Relaxed structures from a DFT study of the asymmetric 49.1° tilt grain boundary about [111], (0 1 -1)/(-4 5 -1) in fcc Rh

They can include metastable forms and reference structures, such as a clean host or a free molecule. Learned potentials proposed many of the starting structures, and made any amorphous part.

A form of the boundary (Rh213), relaxed in r2SCAN:
213
Lattice="6.5829 0 -0.0076 0 14.0925 -0.0005 -2.1249 6.6063 32.1249" pbc="T T T"
Rh 0 0 0
Rh 4.355 6.262 -0.003
Rh 2.191 7.829 0.001
Rh 6.578 9.397 0.026
Rh 4.38 10.958 0.024
Rh 2.189 12.525 0.013
Rh 2.197 0.783 1.324
Rh 0.006 2.346 1.31
Rh 4.393 3.912 1.324
Rh 2.195 5.485 1.322
Rh 0.003 7.048 1.338
Rh 4.388 13.308 1.338
Rh 4.385 8.614 1.373
Rh 2.193 10.177 1.363
Rh -0.005 11.737 1.369
Rh 2.198 3.142 2.647
Rh -0.002 4.694 2.643
Rh 4.395 1.565 2.66
Rh 4.389 6.273 2.677
Rh 2.199 7.837 2.694
Rh -0.002 9.393 2.709
Rh 4.382 10.953 2.711
Rh 2.193 12.519 2.685
Rh 0.002 14.081 2.668
Rh 0.004 2.342 3.979
Rh 4.388 3.931 3.995
Rh 2.2 5.499 4.002
Rh 0.003 7.051 3.987
Rh 4.393 13.309 3.999
Rh 2.201 14.887 3.977
Rh 4.382 8.622 4.097
Rh 2.184 10.171 4.062
Rh -0.01 11.718 4.052
Rh 4.406 1.586 5.311
Rh 2.211 3.147 5.305
Rh -0.019 4.674 5.312
Rh 2.186 12.529 5.324
Rh 0.003 14.077 5.329
Rh 4.363 6.282 5.385
Rh -0.012 9.384 5.444
Rh 4.391 10.942 5.424
Rh 2.219 7.856 5.464
Rh 0.001 6.974 6.53
Rh 0.008 2.347 6.648
Rh 4.417 13.316 6.648
Rh 2.205 14.9 6.582
Rh 4.397 3.957 6.709
Rh 2.185 5.496 6.667
Rh 2.198 10.2 6.753
Rh -0.011 11.705 6.779
Rh 4.413 8.585 6.922
Rh 2.226 12.593 7.933
Rh 2.172 3.102 7.993
Rh 0.047 4.624 7.958
Rh 0.005 14.128 8.011
Rh 4.415 15.722 7.979
Rh 4.366 11.031 8.094
Rh 1.353 8.209 8.203
Rh 5.353 6.677 8.644
Rh 3.34 5.149 8.892
Rh 1.087 10.622 9.11
Rh 4.356 13.429 9.208
Rh 2.344 14.941 9.16
Rh -0.179 2.434 9.298
Rh 5.501 9.103 9.37
Rh 3.284 7.625 9.705
Rh 1.109 6.077 9.95
Rh 1.058 13.052 10.188
Rh 5.486 4.598 10.325
Rh 5.547 11.544 10.389
Rh 3.308 2.989 10.463
Rh 3.298 10.143 10.52
Rh 1.092 8.601 10.854
Rh 5.496 7.11 11.219
Rh 1.126 15.612 11.168
Rh 5.527 14.162 11.28
Rh 3.287 5.566 11.461
Rh 3.305 12.625 11.5
Rh 1.117 4.055 11.757
Rh 1.141 11.063 11.811
Rh 5.484 2.564 12.044
Rh 5.484 9.586 12.106
Rh 3.283 8.102 12.354
Rh 3.343 15.144 12.387
Rh 1.113 6.57 12.65
Rh 1.143 13.595 12.758
Rh 5.508 5.072 12.951
Rh 5.513 12.109 13.006
Rh 3.309 3.57 13.201
Rh 3.316 10.608 13.251
Rh 1.112 9.082 13.565
Rh 1.122 16.156 13.64
Rh 5.496 7.584 13.839
Rh 5.514 14.638 13.886
Rh 3.302 6.083 14.113
Rh 3.326 13.126 14.168
Rh 1.111 4.567 14.445
Rh 1.126 11.597 14.47
Rh 5.498 3.062 14.742
Rh 5.508 10.099 14.74
Rh 3.302 8.596 15.003
Rh 3.319 15.644 15.048
Rh 1.102 7.079 15.307
Rh 1.129 14.123 15.371
Rh 5.489 5.571 15.601
Rh 5.512 12.616 15.635
Rh 3.306 4.06 15.87
Rh 3.309 11.107 15.902
Rh 1.112 9.591 16.22
Rh 1.115 16.638 16.253
Rh -1.091 8.082 16.487
Rh -1.068 15.127 16.522
Rh 3.292 6.575 16.752
Rh 3.319 13.619 16.816
Rh 1.102 5.053 17.075
Rh 1.119 12.102 17.119
Rh -1.087 10.599 17.383
Rh -1.077 17.636 17.381
Rh 3.295 9.101 17.652
Rh 3.31 16.13 17.678
Rh 1.095 7.572 17.955
Rh 1.119 14.615 18.009
Rh -1.093 6.06 18.237
Rh -1.075 13.114 18.284
Rh 3.299 4.541 18.483
Rh 3.309 11.615 18.557
Rh 1.105 10.09 18.872
Rh 1.112 17.128 18.921
Rh -1.092 8.589 19.116
Rh -1.087 15.626 19.171
Rh 3.278 7.103 19.365
Rh 3.308 14.128 19.472
Rh 1.078 5.554 19.736
Rh 1.138 12.595 19.769
Rh -1.063 11.112 20.017
Rh -1.063 18.134 20.078
Rh 3.28 9.634 20.312
Rh 3.304 16.643 20.366
Rh 1.116 8.072 20.622
Rh 1.134 15.132 20.661
Rh -1.106 6.536 20.843
Rh -1.075 13.588 20.904
Rh 3.295 5.086 20.955
Rh 3.329 12.097 21.268
Rh 1.123 10.555 21.603
Rh -1.126 9.154 21.734
Rh 1.113 17.709 21.66
Rh -1.065 16.1 21.798
Rh 3.363 7.646 21.935
Rh 3.312 14.621 22.172
Rh 1.137 13.073 22.418
Rh -1.08 11.595 22.752
Rh 4.6 18.264 22.825
Rh 0.065 7.269 22.914
Rh 2.077 5.757 22.963
Rh 3.334 10.075 23.012
Rh 1.081 15.549 23.231
Rh -0.932 14.021 23.478
Rh 3.068 12.489 23.92
Rh 0.055 9.667 24.028
Rh 0.006 4.976 24.144
Rh 4.416 6.57 24.112
Rh 2.249 17.595 24.13
Rh 2.195 8.105 24.189
Rh 4.374 16.073 24.164
Rh 0.008 12.112 25.201
Rh 4.432 8.993 25.344
Rh 2.223 10.498 25.37
Rh 0.024 16.741 25.413
Rh 2.216 5.798 25.541
Rh 0.004 7.382 25.474
Rh 2.236 15.202 25.456
Rh 4.413 18.351 25.475
Rh 4.42 13.724 25.592
Rh 0.03 9.756 26.699
Rh 4.433 11.314 26.678
Rh 2.202 12.842 26.658
Rh 0.058 14.415 26.737
Rh 4.418 6.621 26.794
Rh 2.235 8.169 26.799
Rh 4.44 16.024 26.811
Rh 2.21 17.551 26.818
Rh 0.015 19.111 26.811
Rh 0.039 12.076 28.026
Rh 2.22 5.811 28.145
Rh 0.028 7.389 28.124
Rh 4.431 8.98 28.071
Rh 2.237 10.526 28.06
Rh 4.418 13.647 28.135
Rh 2.221 15.199 28.121
Rh 0.033 16.766 28.128
Rh 4.417 18.355 28.144
Rh 2.228 8.179 29.438
Rh 0.039 9.745 29.412
Rh 4.423 11.305 29.413
Rh 2.222 12.86 29.429
Rh 0.032 14.425 29.445
Rh 4.419 6.617 29.454
Rh 4.423 16.004 29.48
Rh 2.223 17.556 29.475
Rh 0.026 19.133 29.462
Rh 0.036 12.084 30.749
Rh 0.033 7.39 30.785
Rh 4.426 8.96 30.753
Rh 2.228 10.521 30.759
Rh 4.418 13.65 30.785
Rh 2.226 15.213 30.801
Rh 0.028 16.785 30.799
Rh 4.415 18.352 30.813
Rh 2.224 19.915 30.799
Rh 2.232 8.173 32.11
Rh 0.041 9.739 32.099
Rh 4.426 11.301 32.089

A form of the boundary (Rh214), relaxed in r2SCAN:
214
Lattice="6.5829 0 -0.0033 0 14.0925 0.0019 -0.0307 -4.7976 32.3128" pbc="T T T"
Rh 4.391 0.396 0.685
Rh 2.197 1.954 0.686
Rh 0.002 3.523 0.67
Rh 4.393 5.09 0.669
Rh 2.196 6.65 0.662
Rh 0 8.218 0.682
Rh 4.385 9.79 0.663
Rh 2.189 11.349 0.659
Rh -0.001 12.92 0.677
Rh 0.003 1.177 2.025
Rh 4.399 2.744 2.021
Rh 2.2 4.298 2.016
Rh 0.005 5.87 2.012
Rh 4.387 7.438 2.011
Rh 2.192 8.996 2.008
Rh 6.579 10.568 2.011
Rh 4.386 12.138 1.993
Rh 2.195 13.698 1.986
Rh 4.4 5.09 3.346
Rh 2.201 6.644 3.34
Rh -0.002 8.222 3.346
Rh 4.382 9.795 3.336
Rh 2.182 11.345 3.324
Rh 4.397 0.398 3.352
Rh 2.199 1.955 3.358
Rh 0.006 3.519 3.352
Rh 6.576 12.922 3.351
Rh 2.193 -0.391 4.617
Rh 4.388 2.739 4.694
Rh 2.197 4.293 4.697
Rh 0.023 5.887 4.68
Rh 4.396 7.453 4.68
Rh 2.181 8.982 4.672
Rh 6.56 10.564 4.702
Rh 4.388 12.14 4.659
Rh 0.004 1.178 4.75
Rh 0.029 3.531 6.029
Rh 4.393 5.126 5.981
Rh 2.205 6.663 6.037
Rh 6.572 8.235 6.043
Rh 4.393 9.762 6.032
Rh 2.157 11.292 5.977
Rh 4.421 0.41 6.101
Rh 2.2 1.95 6.095
Rh 6.558 12.914 6.067
Rh 2.219 -0.5 7.126
Rh 4.42 2.824 7.332
Rh 2.192 8.975 7.343
Rh 4.35 12.106 7.259
Rh 2.202 4.36 7.408
Rh 0.023 5.931 7.355
Rh 4.403 7.445 7.376
Rh -0.002 1.185 7.507
Rh 0.004 10.503 7.474
Rh 6.555 3.64 8.612
Rh 4.551 5.196 8.582
Rh 2.279 11.24 8.616
Rh 3.414 0.934 8.729
Rh 1.924 6.823 8.723
Rh 4.349 9.632 8.753
Rh 0.928 -0.693 9.161
Rh 5.462 11.927 9.419
Rh 3.222 3.333 9.628
Rh 1.036 9.081 9.698
Rh 1.114 1.787 9.873
Rh 5.45 7.411 9.91
Rh 5.438 0.378 10.125
Rh 3.256 -1.171 10.443
Rh 3.274 5.88 10.57
Rh 1.09 4.411 10.732
Rh 1.065 11.439 10.849
Rh 5.467 2.9 10.971
Rh 5.482 9.908 11.039
Rh 3.266 8.483 11.093
Rh 3.273 1.355 11.342
Rh 1.047 6.952 11.426
Rh 1.062 -0.128 11.7
Rh 5.491 5.424 11.833
Rh 5.436 -1.635 11.948
Rh 3.296 3.881 12.216
Rh 3.278 10.919 12.2
Rh 1.105 9.4 12.449
Rh 1.07 2.401 12.518
Rh 5.459 7.913 12.701
Rh 5.457 0.893 12.807
Rh 3.275 -0.643 13.117
Rh 3.266 6.435 13.063
Rh 1.075 4.929 13.343
Rh 1.08 11.943 13.411
Rh 5.472 3.413 13.651
Rh 5.467 10.43 13.654
Rh 3.27 8.918 13.918
Rh 3.272 1.89 13.973
Rh 1.073 7.413 14.219
Rh 1.077 0.39 14.284
Rh 5.467 5.914 14.52
Rh 5.467 -1.124 14.571
Rh 3.275 4.411 14.834
Rh 3.269 11.44 14.851
Rh 1.08 2.905 15.15
Rh 1.075 9.92 15.112
Rh 5.459 1.393 15.438
Rh 5.467 8.413 15.378
Rh 3.266 -0.119 15.746
Rh 3.265 6.909 15.701
Rh 1.068 -1.636 16.025
Rh 1.073 5.406 16.008
Rh 5.463 3.894 16.305
Rh 5.468 10.935 16.288
Rh 3.271 2.39 16.613
Rh 3.27 9.418 16.567
Rh 1.069 0.886 16.935
Rh 1.077 7.907 16.875
Rh 5.461 -0.621 17.202
Rh 5.456 6.395 17.164
Rh 3.267 -2.141 17.462
Rh 3.261 4.889 17.48
Rh 1.069 10.423 17.743
Rh 1.069 3.385 17.793
Rh 5.459 8.909 18.03
Rh 5.462 1.886 18.095
Rh 3.264 7.41 18.34
Rh 3.266 0.381 18.396
Rh 1.069 -1.13 18.659
Rh 1.064 5.887 18.663
Rh 5.456 -2.644 18.903
Rh 5.461 4.371 18.971
Rh 3.261 9.943 19.196
Rh 3.27 2.865 19.251
Rh 1.079 8.406 19.506
Rh 1.077 1.386 19.612
Rh 5.466 6.899 19.795
Rh 5.43 -0.101 19.865
Rh 3.257 -1.619 20.114
Rh 3.24 5.418 20.097
Rh 1.1 10.934 20.366
Rh 1.045 3.875 20.48
Rh 5.474 9.427 20.613
Rh 5.489 2.347 20.888
Rh 3.263 7.945 20.972
Rh 3.27 0.817 21.22
Rh 1.054 -0.609 21.274
Rh 1.069 6.399 21.342
Rh 5.471 -2.139 21.464
Rh 5.446 4.888 21.582
Rh 3.262 3.42 21.744
Rh 3.28 10.47 21.871
Rh 1.098 8.921 22.188
Rh 1.086 1.888 22.403
Rh 5.422 7.512 22.44
Rh 5.5 0.218 22.615
Rh 3.314 5.967 22.685
Rh 1.074 -2.627 22.894
Rh 5.608 9.992 23.152
Rh 2.187 -0.333 23.56
Rh 4.612 2.477 23.59
Rh 3.122 8.366 23.585
Rh 4.257 -1.941 23.698
Rh 1.985 4.103 23.731
Rh -0.019 5.66 23.702
Rh 6.532 -1.204 24.84
Rh 6.538 8.114 24.806
Rh 2.133 1.854 24.938
Rh 4.333 4.939 24.906
Rh 4.344 0.324 24.97
Rh 6.513 3.368 24.959
Rh 2.116 6.476 24.981
Rh 2.186 -2.807 25.055
Rh 4.317 9.799 25.188
Rh -0.022 -3.614 26.246
Rh 4.336 7.349 26.218
Rh 2.115 8.889 26.212
Rh 4.379 -1.992 26.336
Rh 2.143 -0.463 26.281
Rh 6.547 1.064 26.267
Rh 4.331 2.637 26.276
Rh 2.143 4.173 26.333
Rh 6.506 5.768 26.284
Rh -0.025 -1.265 27.611
Rh 4.354 0.317 27.641
Rh 2.14 1.846 27.634
Rh 6.513 3.413 27.633
Rh 4.339 5.006 27.617
Rh 2.148 6.56 27.62
Rh 6.532 8.121 27.563
Rh 2.148 -2.841 27.655
Rh 4.343 9.69 27.696
Rh 6.543 -3.623 28.959
Rh 4.354 -2.046 28.989
Rh 2.154 -0.496 28.978
Rh 6.538 1.078 28.967
Rh 4.335 2.655 28.973
Rh 2.136 4.209 28.968
Rh 6.53 5.781 28.962
Rh 4.336 7.345 28.956
Rh 2.139 8.901 28.961
Rh 4.341 -4.399 30.328
Rh 2.15 -2.839 30.321
Rh 6.54 -1.269 30.299
Rh 4.344 0.304 30.305
Rh 2.149 1.861 30.302
Rh 6.53 3.43 30.302
Rh 4.336 5.002 30.297
Rh 2.137 6.555 30.293
Rh 6.533 8.122 30.289
Rh 6.537 -3.621 31.637
Rh 6.536 1.081 31.631
Rh 2.143 4.209 31.644
Rh 6.534 5.776 31.644
Rh 4.339 7.346 31.627
Rh 2.145 8.904 31.628
Rh 4.347 -2.05 31.654
Rh 2.151 -0.491 31.65
Rh 4.34 2.649 31.651

A form of the boundary (Rh211), relaxed in r2SCAN:
211
Lattice="6.5829 0 0.0002 0 14.0925 0.007 -0.0845 -0.318 31.854" pbc="T T T"
Rh 2.199 0.785 0.007
Rh 0.004 2.36 0.017
Rh 4.396 3.925 0.014
Rh 2.197 5.479 0.008
Rh 0.002 0.008 1.33
Rh 4.389 6.262 1.34
Rh 2.19 7.817 1.333
Rh 6.576 9.386 1.337
Rh 4.379 10.957 1.311
Rh 2.187 12.521 1.305
Rh 4.402 1.578 1.359
Rh 2.202 3.137 1.365
Rh 0.001 4.701 1.35
Rh 4.396 13.313 2.646
Rh 2.202 0.795 2.666
Rh 0.016 2.366 2.721
Rh 4.397 3.914 2.705
Rh 2.193 5.468 2.696
Rh -0.002 7.044 2.69
Rh 4.377 8.602 2.666
Rh 2.181 10.161 2.657
Rh -0.007 11.748 2.663
Rh 0.008 0.023 4.04
Rh -0.002 4.703 4.048
Rh 4.388 6.252 4.017
Rh 2.187 7.808 4.017
Rh -0.011 9.404 4.013
Rh 4.381 10.956 3.967
Rh 2.17 12.52 3.96
Rh 4.432 1.588 4.051
Rh 2.198 3.136 4.059
Rh 2.27 0.789 5.266
Rh 4.395 8.611 5.32
Rh 2.163 10.155 5.334
Rh 6.568 11.767 5.347
Rh 4.357 13.329 5.252
Rh 4.372 3.898 5.398
Rh 2.183 5.461 5.386
Rh 0.006 7.069 5.357
Rh -0.001 2.328 5.474
Rh 2.216 12.446 6.543
Rh 4.373 6.312 6.64
Rh 4.342 10.927 6.618
Rh 0.006 4.717 6.728
Rh 2.19 7.868 6.71
Rh -0.01 9.478 6.746
Rh 4.397 1.494 6.839
Rh 2.16 3.044 6.866
Rh 0.862 0.494 7.246
Rh 5.505 13.093 7.436
Rh 4.373 4.032 8.015
Rh -0.014 7.162 8.014
Rh 4.361 8.672 8.042
Rh 2.2 10.207 8.024
Rh 2.156 5.558 8.074
Rh 6.448 2.554 8.317
Rh 3.258 13.789 8.463
Rh 1.001 12.331 8.805
Rh 5.488 10.783 8.949
Rh 4.479 6.439 9.23
Rh 3.214 2.133 9.273
Rh 6.492 4.947 9.326
Rh 1.95 7.997 9.358
Rh 1.042 0.655 9.75
Rh 5.4 13.235 9.956
Rh 3.262 11.651 10.105
Rh 3.208 4.561 10.299
Rh 1.057 10.186 10.42
Rh 1.087 3.092 10.587
Rh 5.433 8.597 10.561
Rh 5.41 1.664 10.739
Rh 3.24 0.115 11.093
Rh 3.265 7.124 11.258
Rh 1.079 5.667 11.425
Rh 1.055 12.695 11.409
Rh 5.442 11.145 11.599
Rh 5.443 4.152 11.66
Rh 3.259 9.655 11.875
Rh 3.268 2.603 11.988
Rh 1.038 8.169 12.152
Rh 1.04 1.109 12.331
Rh 5.477 6.66 12.52
Rh 5.431 13.704 12.555
Rh 3.258 12.164 12.81
Rh 3.278 5.118 12.883
Rh 1.065 10.665 13.094
Rh 1.063 3.633 13.197
Rh 5.448 9.167 13.34
Rh 5.447 2.129 13.439
Rh 3.252 0.605 13.746
Rh 3.25 7.664 13.747
Rh 1.06 6.155 14.042
Rh 1.058 13.184 14.023
Rh 5.455 4.642 14.335
Rh 5.446 11.678 14.271
Rh 3.258 3.121 14.648
Rh 3.245 10.168 14.57
Rh 1.059 1.618 14.94
Rh 1.047 8.666 14.876
Rh 5.443 0.109 15.191
Rh 5.445 7.158 15.179
Rh 3.262 5.635 15.505
Rh 3.249 12.683 15.458
Rh 1.058 4.128 15.83
Rh 1.051 11.174 15.761
Rh 5.441 9.662 16.024
Rh 5.448 2.617 16.093
Rh 3.238 8.156 16.35
Rh 3.25 1.107 16.397
Rh 1.055 6.632 16.675
Rh 1.057 13.681 16.664
Rh 5.44 12.172 16.914
Rh 5.452 5.124 16.978
Rh 3.242 10.67 17.206
Rh 3.254 3.622 17.284
Rh 1.045 9.149 17.519
Rh 1.053 2.113 17.583
Rh 5.442 0.606 17.831
Rh 5.439 7.635 17.812
Rh 3.249 6.127 18.108
Rh 3.247 13.185 18.108
Rh 1.053 11.662 18.416
Rh 1.051 4.623 18.514
Rh 5.436 10.158 18.657
Rh 5.434 3.125 18.76
Rh 3.241 1.627 19.044
Rh 3.221 8.673 18.972
Rh 1.068 0.086 19.299
Rh 1.022 7.13 19.334
Rh 5.459 12.681 19.523
Rh 5.462 5.621 19.702
Rh 3.232 11.188 19.867
Rh 3.241 4.135 19.979
Rh 1.057 9.639 20.194
Rh 1.058 2.646 20.255
Rh 5.445 1.095 20.446
Rh 5.421 8.124 20.429
Rh 3.235 6.666 20.596
Rh 3.26 13.675 20.761
Rh 1.09 12.127 21.115
Rh 1.067 5.193 21.293
Rh 5.413 10.699 21.267
Rh 5.442 3.604 21.434
Rh 3.292 9.229 21.555
Rh 3.237 2.139 21.749
Rh 1.1 0.555 21.898
Rh 5.457 13.136 22.105
Rh 4.549 5.793 22.496
Rh 0.008 8.844 22.528
Rh 2.021 7.351 22.624
Rh 3.285 11.658 22.581
Rh 1.012 3.007 22.905
Rh 5.499 1.46 23.05
Rh 3.242 0.002 23.392
Rh 0.051 11.236 23.537
Rh 4.3 3.584 23.831
Rh 2.139 5.118 23.813
Rh 6.514 6.628 23.84
Rh 4.344 8.233 23.78
Rh 2.126 9.758 23.839
Rh 0.995 0.697 24.418
Rh 5.638 13.296 24.609
Rh 4.339 10.746 24.988
Rh 2.102 12.296 25.015
Rh 6.509 4.312 25.108
Rh 4.309 5.922 25.144
Rh 6.494 9.074 25.127
Rh 2.158 2.863 25.236
Rh 2.127 7.479 25.215
Rh 4.284 1.344 25.311
Rh 6.501 11.462 26.38
Rh -0.068 2.023 26.507
Rh 4.336 3.636 26.52
Rh 2.104 5.179 26.534
Rh 6.494 6.721 26.497
Rh 4.317 8.329 26.468
Rh 2.128 9.892 26.456
Rh 2.143 0.461 26.602
Rh 4.23 13.001 26.588
Rh -0.073 4.386 27.841
Rh 4.312 5.982 27.837
Rh 2.112 7.538 27.837
Rh 6.501 9.088 27.806
Rh 4.301 10.655 27.795
Rh 2.068 12.202 27.803
Rh 6.492 13.768 27.814
Rh 4.329 1.271 27.894
Rh 2.118 2.834 27.887
Rh 2.102 9.877 29.149
Rh 6.483 11.424 29.133
Rh 2.104 0.477 29.208
Rh -0.076 2.042 29.191
Rh 4.318 3.629 29.197
Rh 2.122 5.188 29.189
Rh 6.502 6.746 29.164
Rh 4.306 8.323 29.158
Rh 4.298 12.995 29.188
Rh 4.312 1.27 30.55
Rh 2.121 2.833 30.543
Rh -0.077 4.405 30.518
Rh 4.309 5.973 30.521
Rh 2.111 7.529 30.515
Rh 6.499 9.089 30.504
Rh 4.297 10.653 30.489
Rh 2.098 12.212 30.495
Rh 6.498 13.783 30.524
Rh 4.302 8.312 31.846
Rh 2.103 9.865 31.84
Rh 6.495 11.43 31.837
Rh 4.301 13.006 31.847
Rh -0.085 6.728 31.854

A form of the boundary (Rh217), relaxed in r2SCAN:
217
Lattice="6.5829 0 -0.0021 0 14.0925 -0.0038 -2.1639 5.062 32.7648" pbc="T T T"
Rh 0 0 0
Rh 4.389 1.567 0.011
Rh 2.188 3.126 0.033
Rh 6.577 4.691 0.019
Rh 4.376 6.257 0
Rh 2.196 7.827 0.001
Rh 2.192 0.779 1.341
Rh 0.001 7.045 1.33
Rh 4.393 8.617 1.311
Rh 2.201 10.176 1.321
Rh 0.003 11.747 1.328
Rh 4.39 13.315 1.337
Rh -0.006 2.346 1.367
Rh 4.385 3.912 1.355
Rh 2.191 5.472 1.365
Rh 4.388 1.572 2.7
Rh 2.186 3.122 2.708
Rh -0.007 4.69 2.701
Rh 4.389 6.265 2.674
Rh 2.196 7.821 2.671
Rh 0.007 9.396 2.657
Rh 4.391 10.973 2.652
Rh 2.194 12.529 2.67
Rh 0.004 14.101 2.699
Rh 2.192 0.787 4.034
Rh 4.381 3.915 4.029
Rh 2.181 5.453 4.049
Rh 0.002 7.037 3.993
Rh 4.397 8.629 3.972
Rh 2.2 10.178 3.992
Rh -0.003 11.749 3.99
Rh 4.388 13.327 4.014
Rh -0.001 2.354 4.079
Rh 4.381 6.267 5.308
Rh 2.195 7.804 5.33
Rh 0.019 9.401 5.316
Rh 4.399 10.976 5.319
Rh 2.188 12.519 5.326
Rh 4.387 1.58 5.394
Rh 2.181 3.121 5.418
Rh 0.007 4.682 5.413
Rh -0.021 14.105 5.389
Rh 4.393 8.625 6.588
Rh 4.388 3.965 6.688
Rh 0.027 7.045 6.657
Rh 2.201 10.148 6.652
Rh -0.013 11.739 6.672
Rh 4.408 13.345 6.742
Rh 2.157 14.854 6.692
Rh 2.182 5.425 6.784
Rh 0.012 2.337 6.869
Rh 4.411 6.296 7.929
Rh 2.213 12.429 7.95
Rh 4.116 1.853 7.984
Rh 2.201 7.851 8.028
Rh 0.028 9.443 7.997
Rh 4.404 10.915 7.975
Rh -0.024 4.718 8.09
Rh 0.061 13.968 8.082
Rh 3.296 4.215 9.071
Rh -0.031 7.121 9.22
Rh 4.544 8.645 9.168
Rh 1.989 10.28 9.324
Rh 2.351 14.586 9.262
Rh 1.061 2.743 9.377
Rh 4.379 13.031 9.381
Rh 5.509 15.34 9.908
Rh 3.246 6.72 10.178
Rh 1.042 12.489 10.286
Rh 1.161 5.189 10.376
Rh 5.485 3.788 10.519
Rh 5.5 10.809 10.479
Rh 3.305 2.27 10.924
Rh 3.299 9.285 11.157
Rh 1.135 7.824 11.295
Rh 1.068 14.897 11.357
Rh 5.49 6.297 11.509
Rh 5.518 13.349 11.6
Rh 3.296 11.887 11.665
Rh 3.326 4.752 11.817
Rh 1.075 10.365 11.994
Rh 1.091 3.286 12.15
Rh 5.528 8.834 12.392
Rh 5.466 15.88 12.433
Rh 3.306 14.346 12.71
Rh 3.339 7.275 12.759
Rh 1.112 5.801 13.026
Rh 1.14 12.838 12.985
Rh 5.489 11.334 13.246
Rh 5.495 4.294 13.281
Rh 3.301 2.767 13.596
Rh 3.305 9.846 13.625
Rh 1.116 8.336 13.876
Rh 1.109 15.372 13.909
Rh 5.512 6.82 14.181
Rh 5.497 13.852 14.196
Rh 3.313 5.289 14.487
Rh 3.298 12.337 14.452
Rh 1.105 10.839 14.744
Rh 1.111 3.799 14.777
Rh 5.507 9.331 15.069
Rh 5.491 16.379 15.064
Rh 3.312 7.823 15.374
Rh 3.301 14.85 15.365
Rh 1.111 6.317 15.657
Rh 1.105 13.345 15.651
Rh 5.495 4.796 15.936
Rh 5.495 11.839 15.922
Rh 3.306 3.279 16.237
Rh 3.298 10.331 16.243
Rh 1.11 8.815 16.523
Rh 1.102 15.866 16.528
Rh -1.087 7.306 16.843
Rh -1.087 14.35 16.83
Rh 3.304 5.8 17.115
Rh 3.298 12.829 17.109
Rh 1.108 4.296 17.4
Rh 1.097 11.323 17.391
Rh -1.082 2.767 17.702
Rh -1.099 9.815 17.696
Rh 3.304 8.306 18.021
Rh 3.298 15.347 17.989
Rh 1.11 6.809 18.313
Rh 1.096 13.857 18.278
Rh -1.088 5.294 18.57
Rh -1.103 12.326 18.584
Rh 3.3 3.773 18.857
Rh 3.292 10.81 18.889
Rh 1.103 9.3 19.141
Rh 1.108 16.378 19.17
Rh -1.08 7.812 19.519
Rh -1.087 14.852 19.484
Rh 3.297 13.344 19.739
Rh 3.268 6.308 19.781
Rh 1.07 11.87 20.007
Rh 1.103 4.8 20.055
Rh -1.058 3.265 20.332
Rh -1.119 10.312 20.374
Rh 3.317 15.86 20.615
Rh 3.334 8.781 20.771
Rh 1.082 14.394 20.948
Rh 1.113 7.259 21.101
Rh -1.11 5.796 21.166
Rh -1.082 12.849 21.256
Rh 3.34 4.249 21.409
Rh 3.274 11.322 21.47
Rh 1.11 9.86 21.609
Rh 1.103 16.876 21.841
Rh -1.077 15.358 22.246
Rh -1.091 8.337 22.286
Rh 3.248 13.957 22.39
Rh 3.367 6.657 22.48
Rh 1.162 12.425 22.587
Rh -1.101 3.806 22.858
Rh 0.03 6.115 23.384
Rh 2.42 8.866 23.442
Rh 3.347 16.403 23.388
Rh 2.057 4.56 23.503
Rh 4.439 12.025 23.545
Rh -0.135 10.501 23.597
Rh 1.113 14.93 23.695
Rh 4.347 5.178 24.683
Rh 2.207 11.294 24.737
Rh 4.432 14.428 24.676
Rh 2.196 6.717 24.816
Rh 0.005 8.23 24.791
Rh 4.381 9.702 24.769
Rh -0.002 12.849 24.836
Rh 0.293 17.292 24.781
Rh 4.397 16.808 25.897
Rh 0.001 5.801 26.023
Rh 2.227 13.72 25.981
Rh 2.252 4.291 26.073
Rh 4.422 7.406 26.094
Rh 2.207 8.998 26.113
Rh 4.381 12.1 26.109
Rh 0.02 15.181 26.077
Rh 0.016 10.521 26.177
Rh 2.227 16.025 27.348
Rh 4.43 5.041 27.377
Rh 2.221 6.626 27.439
Rh 0.01 8.17 27.446
Rh 4.39 9.745 27.45
Rh 2.214 11.342 27.435
Rh 4.402 14.463 27.352
Rh 0.021 17.566 27.372
Rh 0.027 12.879 27.457
Rh 2.227 13.693 28.717
Rh 0.028 15.231 28.737
Rh 4.41 16.792 28.687
Rh 2.217 18.358 28.732
Rh 0.021 5.819 28.752
Rh 4.412 7.397 28.775
Rh 2.209 8.967 28.773
Rh 0.011 10.517 28.793
Rh 4.407 12.108 28.773
Rh 4.404 5.044 30.067
Rh 2.214 6.617 30.095
Rh 0.018 8.173 30.114
Rh 4.401 9.75 30.108
Rh 2.212 11.325 30.095
Rh 0.02 12.881 30.091
Rh 4.415 14.456 30.064
Rh 2.222 16.023 30.057
Rh 0.02 17.574 30.066
Rh 0.019 5.831 31.429
Rh 4.405 7.398 31.438
Rh 2.208 8.969 31.445
Rh 4.408 12.101 31.436
Rh 2.218 13.673 31.401
Rh 0.024 15.234 31.41
Rh 4.415 16.8 31.399
Rh 2.216 18.366 31.425
Rh 0.015 10.529 31.455
Rh 4.414 14.454 32.744
Rh 2.22 16.019 32.732
Rh 0.02 17.578 32.755
